Relaxed point defects in Tl2Cu2GeSe4 (Ibam)

Each is one defect in a periodic cell, named by the atoms that it adds and removes. Nearby atoms may have rearranged, and its site needn't be the most stable one. Unless it was free, the lattice is the bulk crystal's, which may come from another functional.

One Se vacancy (Cu12Ge6Se23Tl12, charge -2), loosely relaxed in r2SCAN+rVV10:
53
Lattice="0 11.5251 0 8.1169 5.7626 -6.8263 -8.1169 5.7626 -6.8263" pbc="T T T"
Se 1.39 19.107 -12.066
Se -1.264 10.381 -11.683
Se -1.341 15.762 -11.617
Cu -2.625 8.881 -10.388
Ge 0.275 11.916 -10.383
Cu -0.033 20.102 -10.362
Ge -2.645 17.229 -10.251
Ge 2.279 17.243 -10.258
Cu 2.635 8.734 -10.214
Cu -2.72 14.136 -10.065
Cu -0.146 14.528 -9.962
Cu 2.93 14.536 -10.045
Se -4.147 10.001 -8.855
Se 4.117 12.87 -8.87
Se -1.365 18.679 -8.876
Se 1.194 10.144 -8.81
Se -3.963 15.933 -8.754
Se -1.359 12.76 -8.666
Se 3.868 18.582 -8.719
Se 1.438 15.402 -8.427
Tl 3.938 10.08 -7.049
Tl 6.622 7.178 -6.949
Tl 1.358 7.272 -6.866
Tl -1.399 10.057 -6.916
Tl -1.318 15.763 -6.872
Tl -6.822 10.172 -6.82
Tl 1.298 12.834 -6.803
Tl 6.835 13.042 -6.79
Tl 4.145 15.826 -6.846
Tl -4.106 7.217 -6.74
Tl -4.015 12.927 -6.688
Tl -6.799 16.026 -6.613
Se -4.24 10.055 -4.971
Se 1.517 4.412 -4.915
Se -1.426 7.154 -4.882
Se 4.256 12.849 -4.932
Se -4.008 4.33 -4.796
Se 3.976 7.245 -4.834
Se 1.253 10.071 -4.809
Se -1.303 12.951 -4.762
Cu 2.754 14.142 -3.584
Cu 0.085 3.138 -3.497
Cu -2.623 8.922 -3.543
Ge -2.674 5.743 -3.442
Ge 2.78 5.745 -3.43
Cu 0.062 8.358 -3.385
Ge 0.018 11.52 -3.389
Cu 2.724 8.876 -3.342
Cu -2.82 14.15 -3.267
Se -1.411 4.339 -2
Se 1.523 7.099 -1.958
Se -1.214 10.064 -1.961
Se 1.302 12.99 -2.043

One Se vacancy (Cu12Ge6Se23Tl12, charge -1, atomic moments summing to 0.6 μB), relaxed in r2SCAN+rVV10:
53
Lattice="0 11.5251 0 8.1169 5.7626 -6.8263 -8.1169 5.7626 -6.8263" pbc="T T T"
Se 1.43 18.888 -11.815
Se -1.222 10.313 -11.7
Se -1.41 15.776 -11.664
Cu -2.641 8.889 -10.376
Ge 0.286 11.913 -10.422
Ge -2.676 17.238 -10.26
Ge 2.552 17.265 -10.275
Cu -0.025 20.11 -10.301
Cu 2.686 8.869 -10.17
Cu -2.76 14.136 -10.11
Cu -0.198 14.514 -10.028
Cu 3.042 14.441 -9.942
Se -1.412 18.679 -8.856
Se -4.151 10.036 -8.843
Se 1.199 10.202 -8.802
Se 4.17 12.811 -8.762
Se -3.975 15.915 -8.768
Se -1.351 12.793 -8.713
Se 1.404 15.654 -8.707
Se 3.92 18.621 -8.722
Tl 3.956 10.076 -6.984
Tl 6.653 7.156 -6.87
Tl 1.334 7.297 -6.873
Tl -1.382 10.08 -6.918
Tl 1.286 12.927 -6.859
Tl -1.332 15.783 -6.874
Tl -4.078 7.169 -6.817
Tl -6.838 10.135 -6.847
Tl -4.03 12.956 -6.774
Tl 4.097 15.824 -6.783
Tl 6.815 13.005 -6.744
Tl -6.801 15.868 -6.703
Se 1.469 4.389 -4.892
Se -1.433 7.161 -4.879
Se -4.232 10.014 -4.938
Se 4.206 12.876 -4.908
Se -3.996 4.371 -4.831
Se 3.934 7.217 -4.844
Se 1.236 10.123 -4.838
Se -1.305 12.926 -4.801
Cu -2.575 8.92 -3.556
Cu 0.071 3.086 -3.466
Cu 2.737 14.146 -3.498
Ge -2.657 5.741 -3.43
Ge 2.735 5.744 -3.419
Cu 0.06 8.381 -3.409
Cu 2.69 8.894 -3.388
Ge -0.007 11.524 -3.385
Cu -2.792 14.162 -3.324
Se -1.423 4.309 -1.995
Se -1.241 10.08 -1.95
Se 1.278 12.947 -1.985
Se 1.484 7.123 -1.947

One Cu vacancy (Cu11Ge6Se24Tl12, charge -1), relaxed in r2SCAN+rVV10:
53
Lattice="0 11.5251 0 8.1169 5.7626 -6.8263 -8.1169 5.7626 -6.8263" pbc="T T T"
Se -1.276 10.208 -11.661
Se 1.304 12.915 -11.749
Se -1.504 15.811 -11.607
Se 1.452 18.707 -11.648
Cu 2.741 8.919 -10.296
Cu 2.777 14.16 -10.308
Ge -2.751 17.275 -10.271
Cu -2.709 8.918 -10.239
Ge 0.012 11.641 -10.24
Cu -2.739 14.157 -10.154
Ge 2.72 17.283 -10.203
Cu -0.034 19.995 -10.236
Se 1.521 15.774 -8.867
Se -4.227 10.087 -8.769
Se 1.269 10.159 -8.839
Se 4.203 12.897 -8.823
Se -4.019 15.922 -8.777
Se -1.473 18.682 -8.826
Se 3.954 18.734 -8.78
Se -1.288 12.9 -8.73
Tl -1.381 10.124 -6.973
Tl -1.282 15.829 -7.01
Tl 1.315 7.129 -6.866
Tl 1.382 12.932 -6.858
Tl 4.051 15.856 -6.888
Tl -4.056 7.193 -6.816
Tl 6.745 7.208 -6.795
Tl 4.082 10.094 -6.776
Tl 6.796 12.887 -6.788
Tl -4.066 12.969 -6.835
Tl -6.755 15.876 -6.687
Tl -6.812 10.04 -6.632
Se -3.871 4.358 -4.903
Se 1.431 4.373 -4.891
Se -1.424 7.194 -4.873
Se 1.239 10.125 -4.886
Se -4.096 10.202 -4.869
Se -1.248 12.936 -4.863
Se 4.146 12.993 -4.864
Se 3.924 7.18 -4.83
Cu 0.03 3.085 -3.438
Ge -2.633 5.745 -3.428
Ge 2.673 5.748 -3.409
Cu 0.025 8.423 -3.39
Cu -2.704 8.859 -3.444
Cu 2.67 8.875 -3.409
Ge -0.02 11.5 -3.418
Cu -2.693 14.186 -3.395
Cu 2.653 14.176 -3.393
Se -1.403 4.34 -1.956
Se -1.253 10.096 -1.952
Se 1.239 12.888 -1.961
Se 1.442 7.151 -1.948

One Tl vacancy (Cu12Ge6Se24Tl11, charge -1), relaxed in r2SCAN+rVV10:
53
Lattice="0 11.5251 0 8.1169 5.7626 -6.8263 -8.1169 5.7626 -6.8263" pbc="T T T"
Se -1.202 10.125 -11.721
Se 1.236 12.998 -11.652
Se -1.413 15.917 -11.678
Se 1.453 18.744 -11.665
Cu -2.674 8.9 -10.281
Ge 2.681 17.27 -10.264
Cu 2.71 8.866 -10.245
Ge 0.029 11.52 -10.244
Cu -2.677 14.182 -10.242
Cu 2.73 14.166 -10.16
Cu -0.032 14.65 -10.19
Ge -2.722 17.288 -10.247
Cu -0.021 19.936 -10.175
Se -4.189 10.049 -8.804
Se 1.268 10.125 -8.76
Se -1.267 12.887 -8.79
Se 4.209 12.924 -8.756
Se -3.96 15.856 -8.809
Se 1.46 15.885 -8.763
Se 3.962 18.645 -8.794
Se -1.487 18.682 -8.768
Tl -6.707 15.88 -6.854
Tl -4.183 7.242 -6.811
Tl 1.342 7.201 -6.843
Tl 6.769 7.261 -6.791
Tl -1.408 10.102 -6.815
Tl 4.083 10.099 -6.833
Tl -4.138 12.789 -6.832
Tl 6.951 12.792 -6.817
Tl 1.362 12.976 -6.815
Tl -1.362 15.854 -6.825
Tl 4.128 15.87 -6.83
Se 1.461 4.392 -4.901
Se -1.479 7.181 -4.902
Se 3.963 7.17 -4.854
Se -4.229 10.088 -4.887
Se 1.254 10.191 -4.888
Se -1.296 12.934 -4.857
Se 4.168 12.944 -4.878
Se -3.957 4.382 -4.846
Cu 0.009 3.121 -3.493
Cu 0.014 8.416 -3.491
Cu -2.718 8.909 -3.452
Cu 2.666 8.869 -3.462
Ge 2.715 5.74 -3.398
Ge -2.678 5.77 -3.403
Ge -0.022 11.541 -3.403
Cu -2.732 14.207 -3.375
Cu 2.663 14.158 -3.444
Se -1.401 4.358 -1.98
Se 1.446 7.177 -2.007
Se -1.217 10.071 -1.973
Se 1.208 12.96 -1.959

One Ge vacancy (Cu12Ge5Se24Tl12, charge -4), relaxed in r2SCAN+rVV10:
53
Lattice="0 11.5251 0 8.1169 5.7626 -6.8263 -8.1169 5.7626 -6.8263" pbc="T T T"
Se 1.329 13.08 -11.87
Se -1.339 21.504 -11.916
Se -1.48 15.841 -11.58
Se 1.486 18.806 -11.551
Cu -2.752 8.924 -10.306
Cu 2.803 14.096 -10.291
Cu -0.051 14.296 -10.254
Cu -0.047 8.79 -10.224
Cu 2.799 8.963 -10.188
Cu -2.748 14.129 -10.176
Ge -2.785 17.294 -10.239
Ge 2.76 17.291 -10.241
Se 1.496 15.776 -8.921
Se -1.475 18.75 -8.904
Se -4.251 10.076 -8.825
Se 4.271 12.91 -8.819
Se -4.061 15.952 -8.754
Se 4.076 18.575 -8.745
Se 1.342 9.982 -8.601
Se -1.33 13.075 -8.568
Tl -1.36 10.257 -7.269
Tl 1.36 12.79 -7.233
Tl 1.299 7.284 -7.059
Tl -1.263 15.797 -7.042
Tl 4.009 10.061 -6.929
Tl -4.01 13 -6.864
Tl 4.1 15.797 -6.778
Tl -4.118 7.201 -6.727
Tl -6.817 10.011 -6.6
Tl 6.856 13.018 -6.618
Tl 6.744 7.029 -6.388
Tl -6.771 16.018 -6.42
Se 1.417 4.337 -4.869
Se -1.402 7.241 -4.878
Se -4.045 10.23 -4.908
Se 1.204 10.162 -4.901
Se -1.238 12.946 -4.88
Se 4.046 12.854 -4.908
Se -3.851 4.372 -4.844
Se 3.864 7.213 -4.826
Cu -2.685 8.903 -3.456
Cu 0.027 3.043 -3.422
Ge -2.547 5.761 -3.42
Ge 2.609 5.767 -3.409
Cu 0.026 8.485 -3.408
Cu 2.642 8.944 -3.423
Ge -0.029 11.525 -3.414
Cu -2.69 14.146 -3.369
Cu 2.644 14.118 -3.418
Se -1.4 4.289 -1.954
Se 1.426 7.207 -1.955
Se -1.236 10.107 -1.946
Se 1.212 12.89 -1.933

One Ge vacancy (Cu12Ge5Se24Tl12, charge -3, atomic moments summing to 0.8 μB), relaxed in r2SCAN+rVV10:
53
Lattice="0 11.5251 0 8.1169 5.7626 -6.8263 -8.1169 5.7626 -6.8263" pbc="T T T"
Se 1.303 13.051 -11.859
Se -1.302 21.477 -11.916
Se -1.476 15.829 -11.583
Se 1.503 18.811 -11.584
Cu -2.739 8.922 -10.328
Cu 2.786 14.093 -10.304
Cu -0.03 14.324 -10.262
Cu -0.033 8.735 -10.216
Cu 2.781 8.962 -10.178
Cu -2.737 14.134 -10.154
Ge -2.776 17.294 -10.242
Ge 2.755 17.291 -10.239
Se 1.51 15.768 -8.894
Se -1.478 18.757 -8.895
Se -4.237 10.07 -8.834
Se 4.254 12.913 -8.816
Se -4.051 15.948 -8.76
Se 4.055 18.611 -8.759
Se 1.307 10.004 -8.617
Se -1.298 13.098 -8.571
Tl -1.371 10.255 -7.228
Tl 1.362 12.802 -7.177
Tl 1.298 7.292 -7.038
Tl 3.989 10.116 -6.969
Tl -1.269 15.827 -7.017
Tl -3.988 12.942 -6.877
Tl 4.119 15.861 -6.766
Tl -4.14 7.158 -6.692
Tl -6.819 9.997 -6.618
Tl 6.849 12.986 -6.642
Tl -6.765 16.008 -6.48
Tl 6.74 7.029 -6.426
Se 1.431 4.33 -4.871
Se -1.402 7.242 -4.865
Se -4.068 10.2 -4.891
Se 1.193 10.157 -4.897
Se -1.245 12.947 -4.884
Se 4.056 12.863 -4.901
Se -3.869 4.375 -4.841
Se 3.877 7.222 -4.819
Cu 0.027 3.045 -3.436
Ge -2.562 5.764 -3.418
Ge 2.624 5.767 -3.411
Cu 0.025 8.485 -3.394
Cu -2.681 8.896 -3.447
Cu 2.644 8.949 -3.428
Ge -0.039 11.528 -3.415
Cu 2.645 14.111 -3.407
Cu -2.686 14.157 -3.377
Se -1.397 4.291 -1.967
Se 1.438 7.211 -1.954
Se -1.242 10.11 -1.943
Se 1.198 12.899 -1.935

One interstitial Se atom (Cu12Ge6Se25Tl12, charge -2), loosely relaxed in r2SCAN+rVV10:
55
Lattice="0 11.5251 0 8.1169 5.7626 -6.8263 -8.1169 5.7626 -6.8263" pbc="T T T"
Se 1.397 18.604 -11.841
Se -1.261 10.191 -11.653
Se 1.355 12.961 -11.638
Se -1.491 15.711 -11.594
Cu 2.781 20.279 -10.495
Ge 2.679 17.212 -10.417
Cu -0.003 19.895 -10.388
Ge -2.715 17.248 -10.258
Cu -2.683 8.934 -10.189
Ge 0.169 11.442 -10.249
Cu 0.149 14.619 -10.187
Cu 2.762 14.211 -10.144
Cu -2.331 14.292 -9.682
Se 4.264 18.589 -9.344
Se 1.369 9.891 -8.889
Se -1.434 18.693 -8.888
Se -3.989 15.883 -8.752
Se 1.532 15.962 -8.769
Se -4.21 10.053 -8.691
Se 4.068 12.81 -8.744
Se -0.924 12.755 -8.635
Tl -4.118 7.187 -6.962
Tl -6.809 15.86 -7.05
Tl -6.943 9.915 -6.932
Tl -1.336 10.071 -6.886
Tl -3.992 12.908 -6.858
Tl 6.741 12.856 -6.917
Tl 6.932 7.073 -6.816
Tl 4.068 15.645 -6.832
Tl -1.311 15.975 -6.8
Se 3.942 7.118 -6.738
Tl 0.97 7.219 -6.721
Tl 3.933 10.191 -6.736
Tl 1.514 12.876 -6.566
Se -1.24 13.352 -5.393
Se -4.111 4.54 -5.021
Se -4.171 9.994 -4.967
Se 1.126 10.086 -4.915
Se 1.469 4.446 -4.822
Se -1.559 7.21 -4.77
Se 4.247 13.02 -4.822
Se 4.061 7.394 -4.226
Cu -2.651 14.446 -3.817
Cu -0.014 2.991 -3.54
Ge -0.484 11.536 -3.483
Ge -2.799 5.716 -3.411
Cu 2.656 14.152 -3.448
Ge 2.648 5.744 -3.254
Cu -0.124 8.577 -3.345
Cu -2.803 8.872 -3.332
Cu 2.431 8.989 -3.258
Se 1.205 12.886 -2.055
Se -1.546 4.224 -2.014
Se 1.278 7.14 -1.93
Se -1.392 9.782 -1.598

One interstitial Cu atom (Cu13Ge6Se24Tl12, charge +1), relaxed in r2SCAN+rVV10:
55
Lattice="0 11.5251 0 8.1169 5.7626 -6.8263 -8.1169 5.7626 -6.8263" pbc="T T T"
Se 1.177 12.949 -11.751
Se -1.297 10.096 -11.718
Se -1.475 15.9 -11.722
Se 1.469 18.739 -11.693
Cu -2.734 8.837 -10.269
Cu 2.726 8.894 -10.265
Ge -0.107 11.513 -10.264
Cu 2.557 11.504 -10.256
Cu 2.734 14.118 -10.259
Cu -0.081 14.633 -10.26
Ge -2.744 17.279 -10.262
Ge 2.668 17.27 -10.255
Cu -0.09 19.898 -10.281
Cu -2.728 14.2 -10.227
Se -4.171 10.089 -8.806
Se 1.169 10.069 -8.777
Se 4.194 12.831 -8.82
Se -1.282 12.93 -8.793
Se 1.471 15.787 -8.83
Se -3.991 15.875 -8.807
Se -1.469 18.645 -8.795
Se 3.918 18.687 -8.817
Tl 6.659 7.144 -6.943
Tl -4.084 7.204 -6.892
Tl -6.777 10.077 -6.861
Tl -4.053 12.97 -6.86
Tl -6.766 15.86 -6.892
Tl -1.278 15.89 -6.939
Tl 1.332 7.183 -6.796
Tl -1.475 10.13 -6.781
Tl 4.034 10.05 -6.816
Tl 1.364 12.912 -6.782
Tl 6.837 12.905 -6.767
Tl 4.064 15.825 -6.837
Se -3.933 4.423 -4.878
Se 1.462 4.38 -4.908
Se -1.409 7.222 -4.888
Se 3.959 7.174 -4.869
Se -4.191 10.102 -4.867
Se 1.225 10.132 -4.898
Se -1.279 12.943 -4.881
Se 4.138 12.924 -4.898
Cu 0.066 3.07 -3.486
Cu -2.722 8.857 -3.453
Cu 2.674 8.87 -3.458
Ge -2.529 5.742 -3.438
Ge 2.715 5.75 -3.429
Cu 0.041 8.419 -3.384
Ge -0.039 11.509 -3.436
Cu -2.721 14.182 -3.391
Cu 2.686 14.16 -3.423
Se -1.38 4.286 -1.982
Se 1.461 7.131 -1.965
Se -1.271 10.088 -1.973
Se 1.247 12.88 -1.986

One interstitial Tl atom (Cu12Ge6Se24Tl13, charge +3), loosely relaxed in r2SCAN+rVV10:
55
Lattice="0 11.5251 0 8.1169 5.7626 -6.8263 -8.1169 5.7626 -6.8263" pbc="T T T"
Tl 1.538 21.67 -12.196
Se -1.395 15.852 -11.646
Se -1.344 10.215 -11.457
Se 1.184 12.989 -11.504
Se 1.349 18.639 -11.533
Ge -2.649 17.311 -10.259
Cu -2.639 14.122 -10.245
Cu 2.771 14.153 -10.156
Cu -2.73 8.839 -10.1
Cu 2.764 8.846 -10.079
Ge 2.701 17.255 -10.145
Cu -0.071 19.973 -10.096
Ge -0.091 11.638 -9.983
Cu -0.067 14.718 -10.034
Se -3.82 15.805 -8.815
Se -4.229 10.085 -8.737
Se 1.242 10.124 -8.685
Se 4.231 12.901 -8.734
Se 1.545 15.796 -8.679
Se 3.971 18.639 -8.687
Se -1.493 18.655 -8.69
Se -1.339 13.003 -8.576
Tl -4.148 7.147 -6.834
Tl 1.317 7.216 -6.775
Tl 6.76 7.165 -6.797
Tl -6.837 10.083 -6.764
Tl -1.466 10.08 -6.817
Tl 4.071 10.126 -6.825
Tl -4.181 12.911 -6.779
Tl 6.817 13.065 -6.796
Tl 4.156 15.839 -6.777
Tl -1.216 15.931 -6.838
Tl 1.451 12.929 -6.747
Se 1.524 4.34 -4.936
Se -1.509 7.175 -4.902
Se 1.206 10.139 -4.894
Se 4.22 12.954 -4.854
Se -1.354 13.053 -4.937
Se -3.797 4.246 -4.752
Se 3.974 7.181 -4.839
Se -4.217 10.134 -4.845
Ge -0.147 11.61 -3.57
Cu -0.007 3.195 -3.542
Cu -2.745 8.827 -3.495
Cu 2.72 8.861 -3.496
Ge 2.724 5.72 -3.438
Cu -0.022 8.41 -3.449
Cu 2.714 14.155 -3.412
Ge -2.618 5.776 -3.349
Cu -2.677 14.133 -3.229
Se -1.373 10.169 -2.09
Se 1.169 12.943 -2.073
Se 1.341 7.022 -2.026
Se -1.374 4.317 -1.935
Tl 1.498 10.075 -1.399

One interstitial Tl atom (Cu12Ge6Se24Tl13, charge +1), loosely relaxed in r2SCAN+rVV10:
55
Lattice="0 11.5251 0 8.1169 5.7626 -6.8263 -8.1169 5.7626 -6.8263" pbc="T T T"
Se 1.237 13.005 -11.802
Se -1.244 10.198 -11.714
Se 1.412 18.708 -11.662
Se -1.422 15.886 -11.599
Cu 2.792 8.851 -10.358
Cu 2.823 14.141 -10.44
Cu -2.665 8.965 -10.264
Ge 0.057 11.597 -10.301
Ge 2.703 17.259 -10.292
Cu -0.016 14.56 -10.178
Ge -2.709 17.318 -10.222
Cu -0.007 20.031 -10.227
Cu -2.645 14.238 -10.059
Se 4.114 18.635 -8.977
Se 1.354 10.187 -8.908
Se 4.221 12.986 -8.859
Se 1.612 15.697 -8.858
Se -3.973 15.937 -8.754
Se -1.465 18.765 -8.826
Se -4.141 10.098 -8.721
Se -1.221 12.846 -8.732
Tl -1.235 10.056 -6.851
Tl 0.534 6.16 -6.847
Tl -4.055 7.244 -6.819
Tl 6.641 7.23 -6.799
Tl 2.508 8.334 -6.845
Tl -6.848 10.111 -6.821
Tl 4.416 10.659 -6.836
Tl -4.122 12.91 -6.826
Tl 1.447 12.876 -6.83
Tl 6.888 13.106 -6.81
Tl -1.591 15.469 -6.84
Tl -6.729 15.884 -6.835
Tl 4.137 15.864 -6.804
Se -4.151 10.184 -4.984
Se -3.954 4.466 -4.919
Se -1.214 12.882 -4.935
Se 1.556 4.197 -4.805
Se -1.463 7.278 -4.847
Se 1.306 10.209 -4.751
Se 4.145 13.028 -4.775
Se 4.079 7.126 -4.677
Cu -2.651 14.257 -3.58
Cu -2.72 8.974 -3.514
Cu 0.016 3 -3.449
Ge 2.714 5.698 -3.367
Ge -2.647 5.786 -3.436
Cu 0.045 8.465 -3.398
Cu 2.711 8.844 -3.336
Ge -0.028 11.555 -3.343
Cu 2.692 14.12 -3.173
Se -1.404 4.331 -2.037
Se 1.424 7.122 -1.978
Se -1.288 10.098 -1.954
Se 1.177 12.909 -1.823

One interstitial Ge atom (Cu12Ge7Se24Tl12, charge +4), relaxed in r2SCAN+rVV10:
55
Lattice="0 11.5251 0 8.1169 5.7626 -6.8263 -8.1169 5.7626 -6.8263" pbc="T T T"
Se -1.372 10.073 -11.76
Se -1.415 15.885 -11.688
Se 1.494 18.788 -11.683
Se 1.18 12.848 -11.633
Cu 2.765 8.838 -10.254
Cu -0.113 19.925 -10.344
Cu -2.744 8.837 -10.236
Ge -0.419 11.529 -10.246
Ge 2.711 11.552 -10.242
Cu -2.744 14.208 -10.22
Cu 2.766 14.196 -10.228
Ge -2.677 17.294 -10.236
Ge 2.655 17.286 -10.239
Cu -0.124 14.67 -10.104
Se 1.208 10.228 -8.866
Se -4.16 10.108 -8.786
Se 4.271 12.814 -8.833
Se 1.512 15.776 -8.789
Se -3.932 15.908 -8.776
Se -1.406 18.692 -8.775
Se 3.892 18.71 -8.788
Se -1.364 12.968 -8.711
Tl -4.072 7.263 -7.052
Tl 6.609 7.113 -6.979
Tl -6.754 15.833 -7.031
Tl -6.756 10.021 -6.903
Tl -4.077 12.985 -6.869
Tl -1.18 15.988 -6.931
Tl 4.05 15.828 -6.773
Tl 1.373 7.253 -6.75
Tl -1.517 10.172 -6.69
Tl 6.94 12.807 -6.721
Tl 4.043 10.019 -6.599
Tl 1.375 12.976 -6.619
Se 1.487 4.382 -4.882
Se 3.966 7.183 -4.862
Se -1.329 7.273 -4.906
Se -4.239 10.097 -4.873
Se 1.217 10.165 -4.874
Se 4.19 12.911 -4.883
Se -1.31 12.984 -4.865
Se -3.876 4.495 -4.809
Cu 0.101 3.082 -3.467
Cu -2.709 8.877 -3.513
Ge -2.255 5.764 -3.412
Ge 2.732 5.767 -3.413
Cu 0.095 8.446 -3.366
Cu 2.705 8.935 -3.421
Ge -0.078 11.53 -3.421
Cu 2.709 14.126 -3.42
Cu -2.719 14.175 -3.341
Se -1.312 10.08 -1.98
Se 1.229 12.883 -1.968
Se -1.331 4.247 -1.928
Se 1.493 7.161 -1.949

One interstitial Ge atom (Cu12Ge7Se24Tl12, charge +2), loosely relaxed in r2SCAN+rVV10:
55
Lattice="0 11.5251 0 8.1169 5.7626 -6.8263 -8.1169 5.7626 -6.8263" pbc="T T T"
Se -1.203 10.18 -11.728
Se 1.275 12.959 -11.734
Se -1.398 15.918 -11.63
Se 1.423 18.736 -11.619
Cu 2.809 14.16 -10.399
Cu -2.661 8.966 -10.309
Ge 0.072 11.534 -10.256
Cu 2.761 8.87 -10.233
Cu -2.67 14.241 -10.222
Cu -0.013 14.578 -10.196
Ge -2.709 17.314 -10.229
Ge 2.635 17.281 -10.211
Cu -0.029 20.011 -10.188
Se 1.299 10.125 -8.766
Se -4.138 10.158 -8.821
Se -1.302 12.848 -8.829
Se 4.221 12.966 -8.842
Se 1.544 15.719 -8.791
Se -3.981 15.88 -8.826
Se 4.04 18.661 -8.779
Se -1.504 18.768 -8.786
Tl 4.364 10.559 -6.858
Tl -1.552 15.511 -6.87
Tl 0.656 6.386 -6.831
Tl -4.086 7.245 -6.806
Tl 6.787 7.228 -6.814
Ge 2.734 8.193 -6.846
Tl -6.781 10.1 -6.803
Tl -1.339 10.087 -6.841
Tl -4.121 12.93 -6.831
Tl 1.376 12.865 -6.819
Tl 6.899 13.068 -6.822
Tl 4.171 15.8 -6.817
Tl -6.683 15.87 -6.817
Se 1.495 4.225 -4.871
Se -3.954 4.398 -4.851
Se 4.025 7.151 -4.878
Se -1.483 7.273 -4.871
Se -4.14 10.232 -4.851
Se 1.263 10.163 -4.889
Se -1.294 12.891 -4.835
Se 4.161 13.012 -4.82
Cu 2.69 8.864 -3.461
Cu 0.015 3.022 -3.44
Ge 2.659 5.722 -3.445
Ge -2.644 5.771 -3.435
Cu 0.026 8.465 -3.431
Cu -2.689 8.96 -3.444
Ge 0.01 11.512 -3.394
Cu -2.672 14.255 -3.407
Cu 2.728 14.153 -3.232
Se -1.365 4.374 -2.003
Se 1.442 7.154 -2.028
Se -1.22 10.101 -1.932
Se 1.247 12.889 -1.91

One interstitial Ge atom (Cu12Ge7Se24Tl12, charge +3, atomic moments summing to 0.8 μB), relaxed in r2SCAN+rVV10:
55
Lattice="0 11.5251 0 8.1169 5.7626 -6.8263 -8.1169 5.7626 -6.8263" pbc="T T T"
Se -1.376 10.089 -11.761
Se 1.087 12.926 -11.665
Se -1.442 15.895 -11.678
Se 1.498 18.781 -11.679
Cu -0.125 19.914 -10.357
Cu -2.754 8.839 -10.252
Cu 2.765 8.869 -10.246
Ge -0.373 11.528 -10.242
Ge 2.713 11.54 -10.239
Cu -2.752 14.209 -10.214
Cu 2.765 14.174 -10.242
Ge -2.715 17.296 -10.238
Ge 2.666 17.287 -10.24
Cu -0.131 14.667 -10.11
Se -4.163 10.107 -8.788
Se 1.104 10.134 -8.828
Se 4.359 12.891 -8.801
Se 1.51 15.784 -8.799
Se -3.952 15.906 -8.764
Se -1.436 18.685 -8.789
Se 3.9 18.711 -8.787
Se -1.369 12.96 -8.713
Tl 6.638 7.125 -6.975
Tl -4.067 7.235 -6.987
Tl -6.749 15.856 -6.97
Tl -1.189 15.954 -6.95
Tl -6.767 10.041 -6.89
Tl -4.079 12.969 -6.87
Tl 1.359 7.244 -6.76
Tl 4.046 15.847 -6.774
Tl 4.053 10.051 -6.662
Tl -1.483 10.16 -6.695
Tl 6.931 12.851 -6.698
Tl 1.375 12.959 -6.679
Se 1.469 4.39 -4.88
Se 3.96 7.186 -4.861
Se -1.337 7.261 -4.915
Se -4.223 10.102 -4.869
Se 1.248 10.167 -4.874
Se 4.165 12.913 -4.893
Se -1.286 12.958 -4.862
Se -3.776 4.41 -4.842
Cu 0.091 3.077 -3.462
Cu -2.687 8.886 -3.512
Ge -2.289 5.764 -3.41
Ge 2.723 5.767 -3.413
Cu 0.087 8.447 -3.376
Cu 2.702 8.92 -3.412
Ge -0.039 11.529 -3.417
Cu 2.702 14.142 -3.426
Cu -2.69 14.16 -3.329
Se 1.475 7.154 -1.951
Se -1.283 10.095 -1.978
Se 1.255 12.885 -1.962
Se -1.332 4.259 -1.917

Se in place of one Cu atom (Cu11Ge6Se25Tl12, charge +1), loosely relaxed in r2SCAN+rVV10:
54
Lattice="0 11.5251 0 8.1169 5.7626 -6.8263 -8.1169 5.7626 -6.8263" pbc="T T T"
Se 1.387 12.864 -11.782
Se -1.654 16.017 -11.765
Se -1.194 10.092 -11.687
Se 1.431 18.63 -11.636
Cu 2.876 14.113 -10.355
Ge 0.114 11.529 -10.343
Cu -2.806 14.183 -10.33
Ge 2.81 17.287 -10.258
Cu 2.714 8.849 -10.244
Cu -2.694 8.91 -10.222
Ge -2.926 17.378 -10.24
Cu -0.027 19.911 -10.194
Se -0.472 14.967 -9.799
Se -1.379 12.82 -8.895
Se 1.219 10.103 -8.808
Se -4.129 10.181 -8.777
Se 4.213 12.888 -8.793
Se -4.053 15.863 -8.815
Se -1.505 18.63 -8.815
Se 4.004 18.711 -8.797
Se 1.812 15.799 -8.679
Tl 3.946 10.08 -7.009
Tl 1.286 7.075 -6.899
Tl 6.825 7.215 -6.874
Tl 6.801 13.01 -6.92
Tl -4.064 7.173 -6.791
Tl -6.741 10.049 -6.794
Tl -1.36 9.988 -6.817
Tl -4.077 13.002 -6.765
Tl -6.725 15.839 -6.793
Tl -1.362 15.906 -6.764
Tl 1.393 12.918 -6.738
Tl 4.253 15.911 -6.709
Se 1.45 4.374 -4.876
Se -1.414 7.153 -4.852
Se 3.884 7.175 -4.937
Se -4.083 10.147 -4.909
Se 1.24 10.126 -4.923
Se -1.239 12.935 -4.88
Se 4.069 13.08 -4.867
Se -3.943 4.355 -4.833
Cu -2.652 8.849 -3.477
Cu 0.038 3.081 -3.434
Ge -2.643 5.725 -3.398
Ge 2.691 5.766 -3.423
Cu 0.018 8.411 -3.377
Cu 2.625 8.86 -3.442
Ge -0.001 11.51 -3.441
Cu -2.665 14.2 -3.401
Cu 2.656 14.255 -3.317
Se -1.252 10.116 -1.982
Se 1.268 12.867 -1.959
Se -1.382 4.336 -1.94
Se 1.462 7.152 -1.949
